Relaxed structures from a DFT study of interstitial Cu at the 90° Shockley partial in Si (Fd-3m)

They can include metastable forms and reference structures, such as a clean host or a free molecule. Learned potentials proposed many of the starting structures, and made any amorphous part.

The defect in the dipole's cell (CuSi576, net moment 1 μB), relaxed in r2SCAN:
577
Lattice="18.8602 -18.9094 0.0129 21.0645 18.9094 -0.0214 0 0 15.3992" pbc="T T T"
Si 19.646 -16.15 0.023
Si 21.833 -15.348 0.022
Si 15.073 -12.993 0.016
Si 21.739 -12.991 0.016
Si 17.294 -12.201 0.018
Si 23.924 -12.162 0.014
Si 10.549 -9.862 0.017
Si 17.261 -9.836 0.014
Si 23.897 -9.821 0.009
Si 19.486 -9.053 0.012
Si 19.516 -6.693 0.012
Si 26.123 -6.701 0.001
Si 8.26 -5.883 0.011
Si 15.07 -5.896 0.006
Si 21.743 -5.903 0.008
Si 28.336 -5.934 0.022
Si 28.379 -3.588 0.032
Si 15.169 -3.53 0.005
Si 21.847 -3.545 0.008
Si 3.681 -2.759 0.022
Si 17.442 -2.757 0.005
Si 24.08 -2.753 0.001
Si 17.742 -0.408 0.013
Si 1.092 0.398 0.038
Si 19.98 0.397 -0.006
Si 20.265 2.746 0.005
Si 34.016 2.719 0.016
Si 7.341 2.789 0.003
Si 13.748 2.893 0.017
Si 29.329 3.433 0.041
Si 22.513 3.543 0.005
Si 15.958 3.603 0.007
Si 36.229 3.552 0.007
Si 29.363 5.831 0.019
Si 16.018 5.938 0.009
Si 22.621 5.901 0.003
Si 31.608 6.648 0
Si 18.229 6.709 0.003
Si 24.865 6.678 0.006
Si 24.895 9.044 0.003
Si 11.643 9.059 -0.009
Si 18.249 9.055 0.005
Si 13.849 9.821 0.024
Si 20.458 9.845 0
Si 27.13 9.828 0.013
Si 20.424 12.2 -0.001
Si 27.104 12.204 0.001
Si 16.019 12.938 -0.012
Si 22.632 12.992 -0.004
Si 22.538 15.351 -0.005
Si 18.104 16.133 -0.009
Si 3.355 -0.399 0.086
Si 7.63 0.427 0.074
Si 13.826 12.154 0.056
Si 30.595 -2.861 0.154
Si 13.352 0.611 0.263
Si 31.138 -0.621 0.663
Si 11.138 0.615 1.255
Si 33.336 -0.608 1.664
Si 11.721 -3.424 1.807
Si 10.581 2.866 1.76
Si 16.326 -16.145 1.944
Si 18.527 -15.344 1.946
Si 18.424 -12.988 1.94
Si 25.025 -12.961 1.924
Si 13.897 -12.253 1.939
Si 20.631 -12.198 1.938
Si 13.892 -9.861 1.931
Si 20.596 -9.842 1.934
Si 27.186 -9.822 1.907
Si 16.132 -9.062 1.94
Si 29.404 -9.098 1.925
Si 9.431 -9.039 1.943
Si 22.804 -9.043 1.935
Si 29.398 -6.779 1.932
Si 16.165 -6.687 1.942
Si 22.83 -6.693 1.932
Si 9.436 -6.635 1.931
Si 18.411 -5.909 1.938
Si 25.045 -5.911 1.925
Si 11.687 -5.823 1.87
Si 25.134 -3.559 1.927
Si 18.516 -3.545 1.941
Si 33.746 -2.898 1.927
Si 20.765 -2.753 1.931
Si 14.058 -2.701 1.909
Si 21.042 -0.403 1.916
Si 27.6 -0.43 1.886
Si 23.31 0.392 1.868
Si 37.71 0.404 1.917
Si 23.622 2.74 1.919
Si 4.078 2.759 1.937
Si 16.971 2.754 1.937
Si 32.73 3.39 1.932
Si 19.198 3.544 1.933
Si 25.913 3.493 1.917
Si 6.229 3.606 1.907
Si 12.716 3.728 1.922
Si 32.72 5.805 1.921
Si 19.301 5.9 1.929
Si 25.99 5.869 1.922
Si 12.737 6.035 1.931
Si 14.952 6.736 1.934
Si 21.525 6.695 1.929
Si 8.343 6.765 1.863
Si 28.268 9.03 1.937
Si 14.955 9.063 1.945
Si 21.557 9.055 1.928
Si 17.153 9.846 1.929
Si 23.782 9.844 1.927
Si 17.117 12.19 1.928
Si 23.756 12.209 1.925
Si 19.309 12.987 1.923
Si 25.98 13.007 1.927
Si 19.211 15.338 1.917
Si 21.396 16.142 1.917
Si 21.082 18.501 1.928
Si 31.591 -6.017 2.018
Si 4.834 -3.536 1.951
Si 27.35 -2.788 1.956
Si 7.058 -2.707 1.958
Si 14.534 -0.374 2.01
Si 4.482 0.413 2.006
Si 16.752 0.4 1.961
Si 30.381 2.647 2.024
Si 28.251 6.631 1.957
Si 31.573 -3.693 2.086
Si 6.794 -0.34 2.11
Si 29.796 0.341 2.301
Si 11.237 -0.342 3.463
Si 34.258 0.341 3.677
Si 9.471 3.681 3.696
Si 26.087 -9.072 3.839
Si 12.776 -9.03 3.848
Si 26.088 -6.744 3.85
Si 12.793 -6.63 3.825
Si 24.069 -2.76 3.847
Si 10.66 -2.649 3.755
Si 24.292 -0.406 3.825
Si 36.567 -0.417 3.786
Si 26.509 0.371 3.781
Si 33.987 2.707 3.828
Si 13.689 2.781 3.828
Si 22.527 3.538 3.846
Si 36.211 3.534 3.837
Si 22.632 5.902 3.848
Si 9.451 6.006 3.764
Si 24.878 6.682 3.845
Si 24.912 9.058 3.846
Si 20.412 12.194 3.849
Si 27.148 12.251 3.847
Si 22.62 12.984 3.847
Si 22.517 15.341 3.843
Si 18.106 16.145 3.839
Si 19.647 -16.147 3.872
Si 21.833 -15.343 3.872
Si 15.065 -13.009 3.859
Si 21.734 -12.993 3.864
Si 17.288 -12.213 3.862
Si 23.926 -12.196 3.858
Si 10.548 -9.867 3.863
Si 23.888 -9.853 3.856
Si 17.261 -9.849 3.86
Si 19.486 -9.061 3.859
Si 19.518 -6.702 3.857
Si 28.303 -6.044 3.852
Si 15.054 -5.87 3.865
Si 21.742 -5.907 3.856
Si 8.323 -5.803 3.865
Si 28.325 -3.737 3.86
Si 21.844 -3.552 3.852
Si 34.814 -3.611 3.88
Si 15.128 -3.493 3.87
Si 8.311 -3.389 3.855
Si 3.654 -2.768 3.866
Si 17.421 -2.743 3.867
Si 3.332 -0.407 3.874
Si 17.726 -0.394 3.923
Si 1.098 0.403 3.851
Si 13.434 0.424 3.902
Si 19.997 0.395 3.876
Si 20.276 2.746 3.856
Si 26.986 2.699 3.875
Si 7.298 2.891 3.858
Si 15.906 3.552 3.858
Si 29.357 5.825 3.912
Si 15.995 5.904 3.859
Si 31.607 6.638 3.854
Si 18.211 6.687 3.853
Si 11.644 6.771 3.852
Si 18.238 9.038 3.851
Si 11.638 9.09 3.858
Si 13.856 9.812 3.876
Si 20.446 9.837 3.852
Si 27.151 9.859 3.854
Si 13.84 12.134 3.907
Si 16.017 12.956 3.862
Si 30.459 -2.875 4.016
Si 29.32 3.426 3.971
Si 7.707 0.601 4.125
Si 29.896 -0.623 4.497
Si 9.91 0.606 5.126
Si 27.696 -0.616 5.522
Si 10.448 2.85 5.629
Si 11.711 -3.434 5.74
Si 33.411 -0.426 5.711
Si 37.686 0.395 5.713
Si 8.357 6.746 5.714
Si 21.095 18.508 5.749
Si 16.299 -16.154 5.788
Si 18.508 -15.357 5.794
Si 18.413 -12.998 5.791
Si 25.023 -12.946 5.797
Si 13.94 -12.205 5.784
Si 20.622 -12.209 5.789
Si 20.585 -9.853 5.787
Si 13.915 -9.829 5.771
Si 27.192 -9.831 5.759
Si 22.793 -9.061 5.78
Si 29.398 -9.069 5.793
Si 9.43 -9.046 5.79
Si 16.15 -9.048 5.782
Si 16.18 -6.681 5.779
Si 22.813 -6.715 5.782
Si 29.393 -6.747 5.8
Si 9.435 -6.645 5.786
Si 31.598 -6.006 5.838
Si 18.424 -5.906 5.782
Si 25.023 -5.945 5.775
Si 11.681 -5.831 5.764
Si 4.819 -3.553 5.781
Si 25.082 -3.609 5.776
Si 18.531 -3.548 5.78
Si 27.291 -2.898 5.762
Si 20.781 -2.753 5.78
Si 33.697 -2.791 5.782
Si 7.028 -2.709 5.772
Si 14.019 -2.696 5.819
Si 21.07 -0.404 5.793
Si 4.319 0.407 5.823
Si 16.592 0.406 5.846
Si 23.31 0.401 5.778
Si 16.959 2.748 5.785
Si 4.08 2.771 5.784
Si 23.606 2.751 5.782
Si 19.194 3.538 5.777
Si 25.878 3.525 5.782
Si 32.854 3.513 5.782
Si 6.237 3.628 5.801
Si 12.662 3.582 5.755
Si 12.705 5.927 5.762
Si 19.298 5.897 5.777
Si 25.977 5.892 5.78
Si 32.783 5.886 5.774
Si 14.917 6.694 5.785
Si 21.526 6.686 5.774
Si 28.231 6.666 5.808
Si 14.937 9.034 5.799
Si 21.557 9.047 5.773
Si 28.26 9.05 5.787
Si 17.144 9.816 5.777
Si 23.782 9.833 5.773
Si 17.118 12.159 5.773
Si 23.751 12.198 5.769
Si 19.303 12.987 5.772
Si 25.973 12.992 5.77
Si 19.212 15.345 5.768
Si 21.401 16.146 5.769
Si 31.574 -3.685 5.887
Si 6.528 -0.375 5.884
Si 14.269 -0.335 5.948
Si 30.63 2.686 5.877
Si 31.219 0.376 6.116
Si 9.816 -0.374 7.311
Si 26.792 0.328 7.546
Si 10.41 -2.682 7.597
Si 24.464 -0.412 7.647
Si 34.498 0.393 7.61
Si 9.466 3.674 7.588
Si 9.442 5.997 7.641
Si 19.641 -16.15 7.719
Si 21.83 -15.349 7.72
Si 15.073 -12.992 7.716
Si 21.737 -12.993 7.714
Si 17.294 -12.2 7.717
Si 23.922 -12.165 7.712
Si 10.55 -9.861 7.717
Si 17.262 -9.836 7.713
Si 23.895 -9.824 7.708
Si 12.786 -9.05 7.698
Si 19.487 -9.053 7.712
Si 26.102 -9.044 7.685
Si 12.815 -6.666 7.676
Si 19.517 -6.692 7.712
Si 26.118 -6.706 7.699
Si 8.26 -5.883 7.71
Si 15.07 -5.896 7.706
Si 21.745 -5.903 7.708
Si 28.33 -5.943 7.72
Si 28.366 -3.601 7.723
Si 34.801 -3.63 7.683
Si 8.186 -3.51 7.699
Si 15.169 -3.53 7.705
Si 21.851 -3.544 7.709
Si 3.68 -2.758 7.72
Si 17.442 -2.757 7.705
Si 24.085 -2.753 7.701
Si 17.743 -0.408 7.713
Si 36.707 -0.41 7.673
Si 1.084 0.396 7.731
Si 19.981 0.397 7.695
Si 20.265 2.746 7.706
Si 27.03 2.689 7.668
Si 34.013 2.725 7.713
Si 7.341 2.789 7.702
Si 13.747 2.893 7.717
Si 29.335 3.437 7.742
Si 22.515 3.543 7.706
Si 15.957 3.603 7.707
Si 36.227 3.553 7.706
Si 29.366 5.833 7.718
Si 16.018 5.938 7.709
Si 22.621 5.901 7.704
Si 31.61 6.649 7.698
Si 11.647 6.738 7.683
Si 18.228 6.709 7.703
Si 24.865 6.678 7.706
Si 24.895 9.044 7.703
Si 11.642 9.06 7.69
Si 18.249 9.055 7.704
Si 13.848 9.824 7.724
Si 20.457 9.846 7.698
Si 27.13 9.828 7.714
Si 20.423 12.201 7.694
Si 27.104 12.204 7.701
Si 16.015 12.942 7.689
Si 22.631 12.993 7.695
Si 22.537 15.352 7.693
Si 18.098 16.135 7.691
Si 30.575 -2.873 7.84
Si 3.349 -0.399 7.782
Si 7.631 0.427 7.772
Si 13.822 12.158 7.755
Si 13.351 0.611 7.963
Si 31.095 -0.623 8.271
Si 11.138 0.615 8.956
Si 33.29 -0.614 9.344
Si 11.721 -3.424 9.506
Si 10.581 2.866 9.46
Si 16.326 -16.144 9.644
Si 18.527 -15.345 9.645
Si 18.423 -12.989 9.64
Si 25.024 -12.961 9.623
Si 13.901 -12.248 9.64
Si 20.63 -12.199 9.638
Si 13.895 -9.858 9.631
Si 20.595 -9.844 9.634
Si 27.184 -9.822 9.607
Si 16.134 -9.06 9.64
Si 29.403 -9.1 9.626
Si 9.432 -9.039 9.643
Si 22.803 -9.046 9.635
Si 29.394 -6.78 9.632
Si 16.167 -6.685 9.642
Si 22.829 -6.696 9.632
Si 9.436 -6.636 9.63
Si 18.413 -5.907 9.638
Si 25.044 -5.915 9.625
Si 11.687 -5.823 9.57
Si 25.133 -3.565 9.627
Si 4.834 -3.535 9.649
Si 18.518 -3.545 9.64
Si 33.734 -2.896 9.628
Si 20.768 -2.753 9.63
Si 14.058 -2.702 9.609
Si 21.049 -0.403 9.613
Si 27.627 -0.446 9.599
Si 23.319 0.39 9.562
Si 37.714 0.405 9.612
Si 23.626 2.738 9.618
Si 4.076 2.759 9.635
Si 16.972 2.754 9.636
Si 32.736 3.401 9.629
Si 19.198 3.545 9.633
Si 25.919 3.491 9.613
Si 6.228 3.606 9.606
Si 12.715 3.728 9.621
Si 32.726 5.814 9.621
Si 19.301 5.9 9.628
Si 25.993 5.867 9.62
Si 12.736 6.035 9.63
Si 14.951 6.737 9.634
Si 21.525 6.696 9.627
Si 8.342 6.765 9.562
Si 28.269 9.029 9.637
Si 14.954 9.064 9.644
Si 21.558 9.056 9.626
Si 17.153 9.846 9.628
Si 23.782 9.845 9.625
Si 17.116 12.189 9.625
Si 23.756 12.209 9.623
Si 19.31 12.983 9.62
Si 25.98 13.008 9.626
Si 19.214 15.332 9.609
Si 21.398 16.141 9.616
Si 21.085 18.5 9.627
Si 31.585 -6.012 9.718
Si 27.35 -2.797 9.654
Si 7.058 -2.706 9.657
Si 14.533 -0.374 9.709
Si 4.48 0.413 9.702
Si 16.751 0.4 9.661
Si 30.401 2.656 9.725
Si 28.253 6.629 9.657
Si 31.559 -3.687 9.781
Si 6.793 -0.34 9.808
Si 29.851 0.348 9.995
Si 11.237 -0.343 11.163
Cu 31.958 -0.021 11.289
Si 34.329 0.373 11.386
Si 9.47 3.682 11.395
Si 26.087 -9.074 11.539
Si 12.777 -9.029 11.547
Si 12.793 -6.63 11.525
Si 24.071 -2.76 11.547
Si 10.66 -2.649 11.454
Si 24.295 -0.407 11.521
Si 36.625 -0.44 11.499
Si 1.104 0.404 11.549
Si 26.51 0.379 11.468
Si 33.99 2.726 11.531
Si 13.689 2.781 11.527
Si 22.528 3.539 11.543
Si 36.222 3.54 11.541
Si 22.633 5.903 11.546
Si 9.451 6.006 11.464
Si 24.879 6.683 11.542
Si 18.238 9.037 11.549
Si 24.913 9.059 11.545
Si 20.414 12.192 11.548
Si 27.148 12.251 11.546
Si 22.621 12.983 11.546
Si 22.519 15.339 11.542
Si 18.118 16.125 11.539
Si 19.648 -16.147 11.571
Si 21.834 -15.343 11.572
Si 15.068 -13.004 11.56
Si 21.734 -12.993 11.563
Si 17.291 -12.212 11.563
Si 23.926 -12.196 11.558
Si 10.549 -9.867 11.563
Si 23.887 -9.854 11.556
Si 17.262 -9.848 11.56
Si 19.487 -9.061 11.559
Si 19.519 -6.702 11.557
Si 26.086 -6.747 11.55
Si 28.302 -6.049 11.556
Si 15.054 -5.869 11.564
Si 21.742 -5.907 11.555
Si 8.323 -5.803 11.564
Si 28.315 -3.742 11.562
Si 21.846 -3.552 11.551
Si 34.817 -3.611 11.573
Si 15.128 -3.493 11.57
Si 8.311 -3.388 11.555
Si 3.655 -2.767 11.565
Si 17.421 -2.744 11.566
Si 3.336 -0.407 11.572
Si 17.727 -0.395 11.621
Si 13.434 0.424 11.601
Si 19.997 0.395 11.57
Si 20.277 2.746 11.554
Si 26.993 2.704 11.573
Si 7.297 2.891 11.557
Si 15.906 3.552 11.557
Si 29.361 5.821 11.611
Si 15.995 5.904 11.558
Si 31.61 6.64 11.554
Si 18.211 6.687 11.552
Si 11.644 6.771 11.552
Si 11.638 9.091 11.558
Si 13.856 9.815 11.576
Si 20.447 9.836 11.551
Si 27.152 9.859 11.554
Si 13.839 12.138 11.606
Si 16.018 12.954 11.559
Si 30.454 -2.887 11.728
Si 29.324 3.422 11.669
Si 7.705 0.602 11.824
Si 29.843 -0.652 12.272
Si 9.909 0.606 12.825
Si 27.623 -0.616 13.247
Si 10.448 2.85 13.328
Si 11.711 -3.434 13.439
Si 33.432 -0.434 13.415
Si 37.717 0.399 13.421
Si 8.357 6.746 13.414
Si 16.306 -16.153 13.49
Si 18.513 -15.357 13.496
Si 18.414 -12.998 13.492
Si 25.023 -12.946 13.497
Si 13.941 -12.205 13.485
Si 20.623 -12.209 13.49
Si 20.585 -9.854 13.487
Si 13.914 -9.829 13.471
Si 27.193 -9.83 13.46
Si 22.792 -9.063 13.48
Si 29.399 -9.068 13.494
Si 9.43 -9.045 13.489
Si 16.149 -9.048 13.482
Si 16.179 -6.682 13.478
Si 22.81 -6.718 13.482
Si 29.395 -6.746 13.503
Si 9.435 -6.645 13.486
Si 31.601 -6.007 13.541
Si 18.422 -5.907 13.481
Si 25.02 -5.95 13.476
Si 11.681 -5.831 13.463
Si 4.819 -3.553 13.481
Si 25.076 -3.615 13.478
Si 18.53 -3.55 13.479
Si 27.287 -2.907 13.47
Si 20.778 -2.754 13.478
Si 33.707 -2.8 13.479
Si 7.028 -2.709 13.471
Si 14.019 -2.696 13.518
Si 21.064 -0.406 13.487
Si 4.319 0.407 13.524
Si 16.593 0.406 13.545
Si 23.3 0.404 13.467
Si 16.959 2.748 13.483
Si 4.081 2.771 13.484
Si 23.603 2.751 13.478
Si 19.194 3.538 13.475
Si 25.876 3.528 13.476
Si 32.855 3.514 13.487
Si 6.238 3.629 13.501
Si 12.661 3.581 13.454
Si 12.705 5.927 13.462
Si 19.299 5.897 13.476
Si 25.976 5.894 13.477
Si 32.784 5.888 13.476
Si 14.917 6.693 13.483
Si 21.527 6.687 13.472
Si 28.231 6.664 13.505
Si 14.937 9.033 13.497
Si 21.557 9.047 13.473
Si 28.26 9.049 13.485
Si 17.145 9.814 13.475
Si 23.783 9.832 13.472
Si 17.12 12.157 13.471
Si 23.752 12.197 13.468
Si 19.307 12.981 13.473
Si 25.973 12.992 13.47
Si 19.219 15.337 13.472
Si 21.406 16.145 13.469
Si 21.116 18.509 13.453
Si 31.58 -3.683 13.597
Si 6.528 -0.375 13.584
Si 14.27 -0.335 13.646
Si 30.631 2.681 13.579
Si 31.216 0.373 13.875
Si 9.815 -0.373 15.01
Si 10.409 -2.681 15.297
Si 24.433 -0.409 15.342
Si 26.743 0.342 15.26
Si 34.518 0.387 15.312
Si 9.466 3.674 15.288
Si 9.443 5.996 15.341
Si 12.785 -9.051 15.398
Si 26.105 -9.04 15.385
Si 12.814 -6.666 15.375
Si 34.809 -3.636 15.385
Si 8.186 -3.51 15.399
Si 36.724 -0.412 15.365
Si 27.02 2.698 15.367
Si 11.647 6.737 15.382
